Relaxed structures: In0.5625Ga0.4375As/Al0.5625Ga0.4375As0.625Sb0.375 on In0.375Al0.625As(001)

Each layer is strained to the substrate's lattice, and an alloy is one quasirandom cell.

Bulk Al0.5625Ga0.4375As0.625Sb0.375, strained in its (001) plane (9 Al, 10 As, 7 Ga and 6 Sb atoms), relaxed in r2SCAN+rVV10:
32
Lattice="8.235 0 0 0 8.235 0 0 0 11.7086" pbc="T T T"
Al 4.011 4.235 0.694
Al 4.013 8.12 0.699
Ga 0.109 4.116 0.806
Al 0.125 8.233 0.83
Sb 6.15 4.158 2.228
Sb 6.145 8.199 2.239
As 2.102 4.153 2.252
As 2.111 8.201 2.269
Ga 2.159 2.069 3.621
Al 2.071 6.17 3.72
Al 6.048 2.066 3.772
Al 6.182 6.173 3.887
Sb 0.031 2.061 5.174
As 4.07 2.058 5.188
As 0.043 6.181 5.18
As 4.087 6.175 5.179
Ga 4.098 4.122 6.567
Al 4.098 8.226 6.569
Ga 0.015 4.218 6.655
Al 0.014 8.125 6.672
As 6.144 4.147 7.994
As 2.087 4.153 7.992
As 2.088 8.197 7.99
As 6.141 8.204 7.992
Ga 2.063 2.06 9.296
Ga 6.172 2.061 9.354
Ga 2.151 6.174 9.412
Al 6.063 6.176 9.44
Sb 0.038 2.057 10.917
Sb 4.082 2.06 10.915
Sb 0.027 6.175 10.926
As 4.084 6.178 10.91

A superlattice of the two layers (15 Al, 39 As, 20 Ga, 13 In and 9 Sb atoms), relaxed in r2SCAN:
96
Lattice="8.235 0 0 0 8.235 0 0 0 35.4644" pbc="T T T"
Ga 4.107 4.149 0.752
In 0.012 4.2 0.803
In 4.108 8.214 0.795
In 0.012 8.148 0.868
As 6.074 4.128 2.266
As 2.167 4.212 2.25
As 2.081 8.13 2.426
As 6.158 8.23 2.438
Ga 6.16 2.118 3.741
Ga 6.141 6.123 3.743
In 2.074 2.112 3.803
Ga 2.098 6.111 3.783
As 8.225 6.07 5.109
As 8.113 2.163 5.229
As 4.131 6.083 5.169
As 4.242 2.156 5.258
Ga 4.161 4.152 6.671
Ga 8.195 4.158 6.654
In 4.16 8.207 6.687
In 8.19 8.197 6.673
As 2.06 4.124 7.985
As 6.179 4.222 8.107
As 2.065 0.012 8.203
As 6.166 8.134 8.323
In 2.087 2.137 9.7
In 6.159 2.124 9.696
In 2.086 6.116 9.691
Ga 6.165 6.113 9.682
As 8.127 6.141 11.119
As 0 2.077 11.242
As 4.242 6.058 11.21
As 4.131 2.183 11.34
In 4.177 8.198 12.738
In 8.175 8.189 12.735
Ga 4.178 4.165 12.787
In 8.185 4.15 12.788
As 2.157 4.238 14.175
As 2.056 8.118 14.232
As 6.178 0.005 14.429
As 6.09 4.122 14.369
In 2.081 2.077 15.641
Ga 2.065 6.161 15.676
Ga 6.155 2.076 15.797
Ga 6.167 6.167 15.781
As 0.049 6.157 17.122
As 4.065 6.18 17.119
As 4.153 2.056 17.232
As 8.201 2.075 17.187
Al 4.021 4.153 18.526
Al 0.099 8.224 18.523
Al 4.023 8.198 18.534
Ga 0.083 4.127 18.563
As 2.074 4.136 20.025
Sb 6.16 4.162 20.037
As 2.065 8.217 20.019
Sb 6.175 8.192 20.028
Ga 2.117 2.062 21.407
Al 2.06 6.175 21.473
Al 6.06 2.059 21.559
Al 6.182 6.179 21.682
Sb 0.019 2.056 22.985
As 4.06 2.053 22.952
As 0.048 6.181 22.964
As 4.072 6.178 22.95
Ga 4.09 4.12 24.343
Al 4.092 8.225 24.346
Ga 0.015 4.221 24.445
Al 0.015 8.117 24.463
As 6.141 4.148 25.778
As 2.083 4.152 25.784
As 2.088 8.194 25.777
As 6.138 8.199 25.774
Ga 2.06 2.056 27.086
Ga 6.173 2.058 27.139
Ga 2.144 6.174 27.205
Al 6.065 6.176 27.224
Sb 0.037 2.045 28.713
Sb 4.084 2.058 28.695
Sb 0.022 6.184 28.731
As 4.086 6.175 28.689
Al 4.018 4.234 30.177
Al 4.017 8.116 30.18
Ga 0.112 4.111 30.302
Al 0.125 0.001 30.364
Sb 6.148 4.148 31.717
As 2.114 4.154 31.737
As 2.143 8.198 31.775
Sb 6.119 8.204 31.752
Ga 2.199 2.077 33.118
Al 2.095 6.159 33.222
Al 6.012 2.074 33.287
Al 6.174 6.16 33.377
Sb 0.039 2.038 34.593
As 0.046 6.193 34.606
As 4.064 2.147 34.75
As 4.103 6.091 34.703
